Relaxed surfaces of BaVSeO5F (Pbca)

Miller indices refer to the conventional cell with roughly a = 8.4 Å, b = 13.2 Å, c = 10.1 Å. A slab's termination, or an adsorbate's site, needn't be the most stable one. Unless it was free, the lattice is the bulk crystal's, which may come from another functional.

A (100) slab with H added as an adsorbate (8 Ba, 8 F, 1 H, 40 O, 8 Se and 8 V atoms, net moment 1 μB), relaxed in RPBE with the first 38 atoms held:
73
Lattice="10.5285 0 0 0 13.7548 0 0 0 23.6989" pbc="T T F"
F 5.551 8.435 5.484
F 0.287 12.197 5.484
O 2.091 0.215 6.781
O 7.355 6.662 6.781
V 6.308 7.924 7.011
V 1.043 12.708 7.011
O 1.481 7.887 7.487
O 6.745 12.745 7.487
O 10.071 2.25 7.662
O 4.806 4.627 7.662
Se 10.374 7.686 7.726
O 7.089 9.21 7.703
O 1.825 11.422 7.703
Se 5.11 12.946 7.726
Ba 2.75 2.589 7.869
Ba 8.014 4.288 7.869
O 4.978 7.395 8.168
O 10.242 13.237 8.168
O 4.928 0.836 8.4
O 10.192 6.042 8.4
Se 10.059 1.189 8.977
Se 4.794 5.689 8.977
O 10.07 8.764 9.136
O 4.806 11.868 9.136
Ba 2.953 9.405 9.164
Ba 8.217 11.228 9.164
O 6.874 2.48 9.648
O 1.61 4.398 9.648
O 1.061 1.362 9.681
O 6.325 5.515 9.681
F 4.079 2.695 10.095
F 9.344 4.182 10.095
V 5.76 1.368 10.158
V 0.496 5.51 10.158
O 1.313 6.947 10.325
O 6.577 13.685 10.325
O 3.951 0.07 10.874
O 9.215 6.808 10.874
V 10.127 8.208 10.986
V 4.79 12.394 11.042
F 6.488 11.051 11.106
F 1.326 9.482 11.191
O 9.553 12.477 11.522
O 4.286 8.233 11.555
O 9.125 9.416 11.62
O 3.697 11.269 11.574
Ba 7.521 4.298 11.914
Ba 2.37 2.49 12.02
O 5.729 1.895 12.066
O 0.615 4.962 12.222
Se 5.829 8.069 12.219
Se 0.545 12.645 12.238
O 5.64 12.924 12.794
O 5.667 6.333 13.029
O 0.333 0.611 13.066
O 0.38 7.561 13.095
Ba 7.915 11.138 13.277
Ba 2.62 9.492 13.359
Se 5.458 0.801 13.48
O 8.712 2.41 13.526
O 3.569 4.515 13.545
O 0.543 11.577 13.545
Se 0.482 5.961 13.608
O 5.839 9.106 13.551
O 3.824 0.996 13.742
O 9.178 5.674 13.992
V 9.512 1.116 14.197
V 4.354 5.815 14.2
O 3.287 7.066 14.429
O 8.489 13.59 14.406
H 9.174 5.097 14.782
F 10.231 1.643 15.745
F 5.146 5.334 15.727

A (100) slab (8 Ba, 8 F, 40 O, 8 Se and 8 V atoms), relaxed in RPBE with the first 38 atoms held:
72
Lattice="10.5285 0 0 0 13.7548 0 0 0 23.6989" pbc="T T F"
F 5.551 8.435 5.484
F 0.287 12.197 5.484
O 2.091 0.215 6.781
O 7.355 6.662 6.781
V 6.308 7.924 7.011
V 1.043 12.708 7.011
O 1.481 7.887 7.487
O 6.745 12.745 7.487
O 10.071 2.25 7.662
O 4.806 4.627 7.662
Se 10.374 7.686 7.726
O 7.089 9.21 7.703
O 1.825 11.422 7.703
Se 5.11 12.946 7.726
Ba 2.75 2.589 7.869
Ba 8.014 4.288 7.869
O 4.978 7.395 8.168
O 10.242 13.237 8.168
O 4.928 0.836 8.4
O 10.192 6.042 8.4
Se 10.059 1.189 8.977
Se 4.794 5.689 8.977
O 10.07 8.764 9.136
O 4.806 11.868 9.136
Ba 2.953 9.405 9.164
Ba 8.217 11.228 9.164
O 6.874 2.48 9.648
O 1.61 4.398 9.648
O 1.061 1.362 9.681
O 6.325 5.515 9.681
F 4.079 2.695 10.095
F 9.344 4.182 10.095
V 5.76 1.368 10.158
V 0.496 5.51 10.158
O 1.313 6.947 10.325
O 6.577 13.685 10.325
O 3.951 0.07 10.874
O 9.215 6.808 10.874
V 10.033 8.245 11.041
V 4.768 12.387 11.04
F 1.184 9.571 11.104
F 6.45 11.058 11.104
O 4.206 8.241 11.512
O 3.654 11.275 11.55
O 9.47 12.389 11.517
O 8.92 9.357 11.552
Ba 2.313 2.525 12.037
Ba 7.58 4.352 12.037
O 5.722 1.886 12.063
O 0.454 4.99 12.063
Se 5.736 8.07 12.218
Se 0.473 12.563 12.217
O 0.338 7.713 12.798
O 5.601 12.918 12.797
O 0.29 0.517 13.026
O 5.555 6.361 13.023
Ba 2.518 9.466 13.328
Ba 7.777 11.165 13.329
Se 5.419 0.808 13.472
O 8.707 2.332 13.492
O 3.442 4.547 13.486
Se 0.156 6.069 13.473
O 5.719 9.129 13.535
O 0.464 11.503 13.533
O 3.784 1.009 13.713
O 9.049 5.869 13.718
V 9.489 1.046 14.183
V 4.227 5.83 14.18
O 3.181 7.092 14.417
O 8.441 13.538 14.414
F 10.246 1.559 15.709
F 4.989 5.311 15.703

A (010) slab with H added as an adsorbate (8 Ba, 8 F, 1 H, 40 O, 8 Se and 8 V atoms, net moment 1 μB), relaxed in RPBE with the first 50 atoms held:
73
Lattice="8.677 0 0 0 10.5285 0 0 0 27.9896" pbc="T T F"
F 3.281 6.498 6.612
F 7.62 9.294 6.612
O 0.963 0.381 7.14
O 7.021 1.503 7.086
O 2.683 3.761 7.086
O 5.301 4.884 7.14
Ba 1.043 7.726 7.091
Ba 5.381 8.067 7.091
O 7.505 6.231 7.434
O 3.167 9.561 7.434
Se 2.548 0.559 7.871
Se 6.887 4.705 7.871
V 7.858 0.445 7.96
V 3.519 4.819 7.96
O 2.086 5.904 8.881
O 6.425 9.888 8.881
O 4.773 6.736 9.237
O 0.434 9.056 9.237
O 8.304 1.231 9.379
O 3.966 4.033 9.379
O 2.293 0.469 9.621
O 6.631 4.796 9.621
Se 1.731 5.807 10.608
V 5.142 5.785 10.56
V 0.804 10.007 10.56
Se 6.069 9.986 10.608
O 5.631 1.066 10.843
O 1.292 4.198 10.843
O 3.325 5.891 11.399
O 7.663 9.902 11.399
Ba 3.3 2.418 11.61
Ba 7.638 2.846 11.61
O 5.982 6.757 11.57
O 1.644 9.035 11.57
F 0.981 1.159 11.845
F 5.32 4.105 11.845
F 0.981 6.423 13.644
F 5.32 9.37 13.644
O 5.982 1.493 13.92
O 1.644 3.771 13.92
Ba 3.3 7.682 13.88
Ba 7.638 8.11 13.88
O 3.325 0.627 14.091
O 7.663 4.638 14.091
O 5.631 6.33 14.647
O 1.292 9.462 14.647
Se 1.731 0.543 14.882
V 5.142 0.521 14.929
V 0.804 4.743 14.929
Se 6.069 4.722 14.882
O 2.291 5.793 15.81
O 6.605 10.067 15.933
O 8.305 6.504 16.077
O 0.473 3.824 16.28
O 3.805 9.073 16.313
O 2.016 0.605 16.62
O 4.552 1.185 16.564
O 6.445 4.619 16.602
V 3.723 10.3 17.387
V 7.893 5.729 17.512
Se 2.578 5.895 17.55
Se 6.947 10.047 17.675
O 3.204 4.374 17.947
O 7.429 1.102 18.075
O 1.006 5.748 18.315
O 7.035 6.779 18.373
O 5.352 10.011 18.437
Ba 1.134 2.492 18.499
Ba 5.401 2.962 18.569
F 7.709 4.092 18.893
O 2.744 10.005 18.912
H 3.055 0.092 19.612
F 3.354 2.006 19.739

A (010) slab with H added as an adsorbate (8 Ba, 8 F, 1 H, 40 O, 8 Se and 8 V atoms, net moment 1 μB), relaxed in RPBE with the first 50 atoms held:
73
Lattice="8.677 0 0 0 10.5285 0 0 0 27.9896" pbc="T T F"
F 3.281 6.498 6.612
F 7.62 9.294 6.612
O 0.963 0.381 7.14
O 7.021 1.503 7.086
O 2.683 3.761 7.086
O 5.301 4.884 7.14
Ba 1.043 7.726 7.091
Ba 5.381 8.067 7.091
O 7.505 6.231 7.434
O 3.167 9.561 7.434
Se 2.548 0.559 7.871
Se 6.887 4.705 7.871
V 7.858 0.445 7.96
V 3.519 4.819 7.96
O 2.086 5.904 8.881
O 6.425 9.888 8.881
O 4.773 6.736 9.237
O 0.434 9.056 9.237
O 8.304 1.231 9.379
O 3.966 4.033 9.379
O 2.293 0.469 9.621
O 6.631 4.796 9.621
Se 1.731 5.807 10.608
V 5.142 5.785 10.56
V 0.804 10.007 10.56
Se 6.069 9.986 10.608
O 5.631 1.066 10.843
O 1.292 4.198 10.843
O 3.325 5.891 11.399
O 7.663 9.902 11.399
Ba 3.3 2.418 11.61
Ba 7.638 2.846 11.61
O 5.982 6.757 11.57
O 1.644 9.035 11.57
F 0.981 1.159 11.845
F 5.32 4.105 11.845
F 0.981 6.423 13.644
F 5.32 9.37 13.644
O 5.982 1.493 13.92
O 1.644 3.771 13.92
Ba 3.3 7.682 13.88
Ba 7.638 8.11 13.88
O 3.325 0.627 14.091
O 7.663 4.638 14.091
O 5.631 6.33 14.647
O 1.292 9.462 14.647
Se 1.731 0.543 14.882
V 5.142 0.521 14.929
V 0.804 4.743 14.929
Se 6.069 4.722 14.882
O 2.324 5.762 15.82
O 6.627 10.043 15.911
O 8.327 6.498 16.063
O 0.476 3.835 16.291
O 3.853 9.179 16.282
O 4.605 1.224 16.498
O 2.014 0.633 16.608
O 6.455 4.633 16.598
V 3.715 10.316 17.445
V 7.923 5.738 17.512
Se 2.611 5.873 17.559
Se 6.951 10 17.65
O 3.162 4.34 18.021
O 7.445 1.058 18.055
O 1.033 5.859 18.319
Ba 1.118 2.395 18.435
Ba 5.454 2.924 18.431
O 7.055 6.787 18.364
O 5.374 9.958 18.424
H 2.065 8.856 18.457
O 2.601 9.606 18.766
F 7.758 4.106 18.856
F 3.446 1.537 19.007

A (010) slab (8 Ba, 8 F, 40 O, 8 Se and 8 V atoms), relaxed in RPBE with the first 50 atoms held:
72
Lattice="8.677 0 0 0 10.5285 0 0 0 27.9896" pbc="T T F"
F 3.281 6.498 6.612
F 7.62 9.294 6.612
O 0.963 0.381 7.14
O 7.021 1.503 7.086
O 2.683 3.761 7.086
O 5.301 4.884 7.14
Ba 1.043 7.726 7.091
Ba 5.381 8.067 7.091
O 7.505 6.231 7.434
O 3.167 9.561 7.434
Se 2.548 0.559 7.871
Se 6.887 4.705 7.871
V 7.858 0.445 7.96
V 3.519 4.819 7.96
O 2.086 5.904 8.881
O 6.425 9.888 8.881
O 4.773 6.736 9.237
O 0.434 9.056 9.237
O 8.304 1.231 9.379
O 3.966 4.033 9.379
O 2.293 0.469 9.621
O 6.631 4.796 9.621
Se 1.731 5.807 10.608
V 5.142 5.785 10.56
V 0.804 10.007 10.56
Se 6.069 9.986 10.608
O 5.631 1.066 10.843
O 1.292 4.198 10.843
O 3.325 5.891 11.399
O 7.663 9.902 11.399
Ba 3.3 2.418 11.61
Ba 7.638 2.846 11.61
O 5.982 6.757 11.57
O 1.644 9.035 11.57
F 0.981 1.159 11.845
F 5.32 4.105 11.845
F 0.981 6.423 13.644
F 5.32 9.37 13.644
O 5.982 1.493 13.92
O 1.644 3.771 13.92
Ba 3.3 7.682 13.88
Ba 7.638 8.11 13.88
O 3.325 0.627 14.091
O 7.663 4.638 14.091
O 5.631 6.33 14.647
O 1.292 9.462 14.647
Se 1.731 0.543 14.882
V 5.142 0.521 14.929
V 0.804 4.743 14.929
Se 6.069 4.722 14.882
O 2.294 5.732 15.869
O 6.632 10.06 15.869
O 8.304 6.497 16.112
O 3.966 9.296 16.112
O 4.772 1.47 16.253
O 0.434 3.793 16.252
O 2.086 0.64 16.607
O 6.424 4.624 16.608
V 7.859 5.709 17.53
V 3.522 10.085 17.53
Se 2.549 5.824 17.619
Se 6.889 9.969 17.619
O 7.508 0.965 18.057
O 3.17 4.3 18.057
O 0.963 5.643 18.35
Ba 1.044 2.464 18.402
Ba 5.383 2.8 18.402
O 7.021 6.765 18.404
O 2.684 9.03 18.406
O 5.302 10.147 18.351
F 3.282 1.236 18.879
F 7.62 4.028 18.88
